Relaxed structures: Fm-3m CaSe(100) on P63/mmc WSe2(0001)

5 cells of CaSe(100) on 9 of WSe2(0001), with [001] along [1-100]; the film is strained by +0.3% and −3.5% in the plane and +0.8% along its normal. The learned potential PET-MAD placed the film on the substrate, for up to three pairs of terminations. DFT then relaxed up to 6 Å on each side of the interface, with the rest of the substrate held and the rest of the film rigid, and the same atoms of each slab alone.

The interface (35 Ca, 107 Se and 36 W atoms), relaxed in r2SCAN+rVV10:
178
Lattice="0 5.7146 0 -14.8469 -2.8573 0 0 0 57.6" pbc="T T F"
Se -13.191 -1.912 6.636
Se -14.841 0.946 6.636
Se -11.541 0.946 6.636
Se -8.242 0.946 6.636
Se -4.942 0.946 6.636
Se -1.643 0.946 6.636
Se -9.892 3.803 6.636
Se -6.592 3.803 6.636
Se -3.293 3.803 6.636
W -14.843 -0.959 8.299
W -11.544 -0.959 8.299
W -8.245 -0.959 8.299
W -13.194 1.898 8.299
W -9.894 1.898 8.299
W -6.595 1.898 8.299
W -3.296 1.898 8.299
W -4.945 4.755 8.299
W -1.646 4.755 8.299
Se -13.193 -1.912 9.96
Se -14.843 0.945 9.96
Se -11.544 0.945 9.96
Se -8.245 0.945 9.96
Se -4.945 0.945 9.96
Se -1.646 0.945 9.96
Se -9.894 3.803 9.96
Se -6.595 3.802 9.96
Se -3.296 3.803 9.96
Se -11.548 -0.952 13.276
Se -8.248 -0.952 13.276
Se -4.949 -0.952 13.276
Se -13.197 1.905 13.276
Se -9.898 1.905 13.276
Se -6.599 1.905 13.276
Se -3.299 1.905 13.276
Se 0 1.905 13.276
Se -1.65 4.762 13.276
W -13.197 -1.905 14.942
W -9.898 -1.905 14.942
W -11.548 0.952 14.942
W -8.248 0.952 14.942
W -4.949 0.952 14.942
W -1.65 0.952 14.942
W -6.599 3.81 14.942
W -3.299 3.81 14.942
W 0 3.81 14.942
Se -11.548 -0.952 16.608
Se -8.248 -0.952 16.608
Se -4.949 -0.952 16.608
Se -13.197 1.905 16.608
Se -9.898 1.905 16.608
Se -6.599 1.905 16.608
Se -3.299 1.905 16.608
Se 0 1.905 16.608
Se -1.65 4.762 16.608
Se -13.197 -1.905 19.817
Se -9.898 -1.905 19.817
Se -11.548 0.952 19.817
Se -8.248 0.952 19.817
Se -4.949 0.952 19.817
Se -1.65 0.952 19.817
Se -6.599 3.81 19.817
Se -3.299 3.81 19.817
Se 0 3.81 19.817
W -11.548 -0.952 21.484
W -8.248 -0.952 21.484
W -4.949 -0.952 21.484
W -13.197 1.905 21.484
W -9.898 1.905 21.484
W -6.599 1.905 21.484
W -3.299 1.905 21.484
W 0 1.905 21.484
W -1.65 4.762 21.484
Se -13.197 -1.905 23.15
Se -9.898 -1.905 23.15
Se -11.548 0.952 23.15
Se -8.248 0.952 23.15
Se -4.949 0.952 23.15
Se -1.65 0.952 23.15
Se -6.599 3.81 23.15
Se -3.299 3.81 23.15
Se 0 3.81 23.15
Se -4.957 -0.95 26.403
Se -11.558 -0.95 26.401
Se -8.256 -0.942 26.401
Se -13.203 1.908 26.401
Se -9.908 1.914 26.4
Se -6.603 1.911 26.4
Se -3.311 1.911 26.401
Se -0.006 1.914 26.4
Se -1.658 4.772 26.401
W -13.207 -1.904 28.069
W -9.906 -1.895 28.066
W -11.554 0.953 28.068
W -8.256 0.967 28.063
W -4.957 0.953 28.07
W -1.658 0.967 28.063
W -6.608 3.814 28.068
W -3.306 3.814 28.068
W -0.008 3.82 28.065
Se -11.56 -0.956 29.735
Se -8.256 -0.933 29.729
Se -13.201 1.901 29.735
Se -9.908 1.917 29.732
Se -6.603 1.909 29.735
Se -3.311 1.908 29.736
Se -0.006 1.917 29.732
Se -4.957 4.755 29.735
Se -1.658 4.781 29.729
Se -13.89 -2.397 33.1
Se -10.918 0.462 33.101
Se -4.981 0.472 33.102
Se -7.951 3.301 33.09
Se -2.011 3.302 33.09
Ca -7.949 0.445 33.169
Ca -2.013 0.446 33.168
Ca -13.887 0.459 33.169
Ca -10.921 3.318 33.169
Ca -4.981 3.326 33.169
Ca -13.889 -2.4 36.069
Se -13.889 0.457 36.089
Ca -10.92 0.457 36.069
Se -7.95 0.452 36.089
Ca -4.981 0.46 36.069
Se -2.011 0.452 36.089
Se -10.919 3.315 36.089
Ca -7.95 3.309 36.067
Se -4.981 3.317 36.089
Ca -2.011 3.31 36.067
Se -13.889 -2.401 39.048
Ca -13.889 0.456 39.048
Se -10.919 0.456 39.048
Ca -7.95 0.456 39.048
Se -4.981 0.456 39.048
Ca -2.011 0.456 39.048
Ca -10.919 3.313 39.048
Se -7.95 3.313 39.048
Ca -4.981 3.313 39.048
Se -2.011 3.313 39.048
Ca -13.889 -2.401 42.031
Se -13.889 0.456 42.031
Ca -10.919 0.456 42.031
Se -7.95 0.456 42.031
Ca -4.981 0.456 42.031
Se -2.011 0.456 42.031
Se -10.919 3.313 42.031
Ca -7.95 3.313 42.031
Se -4.981 3.313 42.031
Ca -2.011 3.313 42.031
Se -13.889 -2.401 45.013
Ca -13.889 0.456 45.013
Se -10.919 0.456 45.013
Ca -7.95 0.456 45.013
Se -4.981 0.456 45.013
Ca -2.011 0.456 45.013
Ca -10.919 3.313 45.013
Se -7.95 3.313 45.013
Ca -4.981 3.313 45.013
Se -2.011 3.313 45.013
Ca -13.882 -2.398 48.005
Se -13.888 0.459 47.966
Ca -10.912 0.459 48.005
Se -7.949 0.459 47.966
Ca -4.973 0.459 48.005
Se -2.01 0.459 47.966
Se -10.918 3.317 47.966
Ca -7.943 3.316 48.005
Se -4.979 3.317 47.966
Ca -2.004 3.316 48.005
Ca -13.885 0.46 50.876
Ca -7.947 0.46 50.876
Ca -2.008 0.46 50.876
Ca -10.916 3.317 50.876
Ca -4.977 3.317 50.876
Se -13.886 -2.397 50.997
Se -10.916 0.46 50.997
Se -4.977 0.46 50.997
Se -7.947 3.317 50.997
Se -2.008 3.317 50.997

The strained slab of Fm-3m CaSe(100) alone (35 Ca and 35 Se atoms), relaxed in r2SCAN+rVV10:
70
Lattice="0 5.7146 0 -14.8469 -2.8573 0 0 0 32" pbc="T T F"
Se -13.889 -2.4 7.036
Se -10.919 0.457 7.036
Se -4.98 0.457 7.037
Se -7.949 3.314 7.038
Se -2.011 3.314 7.036
Ca -13.889 0.457 7.156
Ca -7.949 0.456 7.156
Ca -2.01 0.456 7.156
Ca -10.918 3.313 7.157
Ca -4.979 3.313 7.157
Ca -13.888 -2.404 10.021
Ca -10.918 0.455 10.022
Ca -4.98 0.454 10.021
Ca -7.95 3.313 10.023
Ca -2.011 3.311 10.022
Se -13.89 0.455 10.065
Se -7.95 0.456 10.066
Se -2.012 0.455 10.065
Se -10.921 3.312 10.065
Se -4.981 3.312 10.065
Se -13.891 -2.404 13.016
Ca -13.891 0.453 13.016
Se -10.921 0.453 13.016
Ca -7.952 0.453 13.016
Se -4.982 0.453 13.016
Ca -2.013 0.453 13.016
Ca -10.921 3.31 13.016
Se -7.952 3.31 13.016
Ca -4.982 3.31 13.016
Se -2.013 3.31 13.016
Ca -13.891 -2.404 15.998
Se -13.891 0.453 15.998
Ca -10.921 0.453 15.998
Se -7.952 0.453 15.998
Ca -4.982 0.453 15.998
Se -2.013 0.453 15.998
Se -10.921 3.31 15.998
Ca -7.952 3.31 15.998
Se -4.982 3.31 15.998
Ca -2.013 3.31 15.998
Se -13.891 -2.404 18.981
Ca -13.891 0.453 18.981
Se -10.921 0.453 18.981
Ca -7.952 0.453 18.981
Se -4.982 0.453 18.981
Ca -2.013 0.453 18.981
Ca -10.921 3.31 18.981
Se -7.952 3.31 18.981
Ca -4.982 3.31 18.981
Se -2.013 3.31 18.981
Se -13.889 0.456 21.933
Se -7.951 0.456 21.933
Se -2.012 0.456 21.933
Se -10.92 3.314 21.933
Se -4.981 3.314 21.933
Ca -13.884 -2.401 21.972
Ca -10.914 0.456 21.972
Ca -4.975 0.456 21.972
Ca -7.945 3.313 21.972
Ca -2.006 3.313 21.972
Ca -13.887 0.456 24.843
Ca -7.948 0.457 24.843
Ca -2.01 0.456 24.843
Ca -10.918 3.314 24.843
Ca -4.979 3.314 24.843
Se -13.887 -2.4 24.964
Se -10.918 0.457 24.964
Se -4.979 0.457 24.964
Se -7.949 3.314 24.964
Se -2.01 3.314 24.964
